Relaxed surfaces of Mn2SbTe (P-6m2)

Miller indices refer to the conventional cell with roughly a = 4.2 Å, c = 6.2 Å. A slab's termination, or an adsorbate's site, needn't be the most stable one. Unless it was free, the lattice is the bulk crystal's, which may come from another functional.

A (0001) slab (8 Mn, 4 Sb and 4 Te atoms), relaxed in r2SCAN:
16
Lattice="4.0323 0 0 0 6.9841 0 0 0 27.5763" pbc="T T F"
Te 2.016 5.754 7.297
Mn 0 6.721 8.86
Mn 2.016 3.74 9.047
Sb 2.016 1.243 10.172
Sb 0 4.6 10.708
Mn 0 0.165 11.962
Mn 2.016 3.382 12.221
Te 0 2.33 13.817
Te 2.016 5.821 13.758
Mn 0 6.876 15.353
Mn 2.016 3.656 15.614
Sb 2.016 1.109 16.869
Sb 0 4.732 17.408
Mn 0 0.248 18.526
Mn 2.016 3.228 18.717
Te 0 2.262 20.274
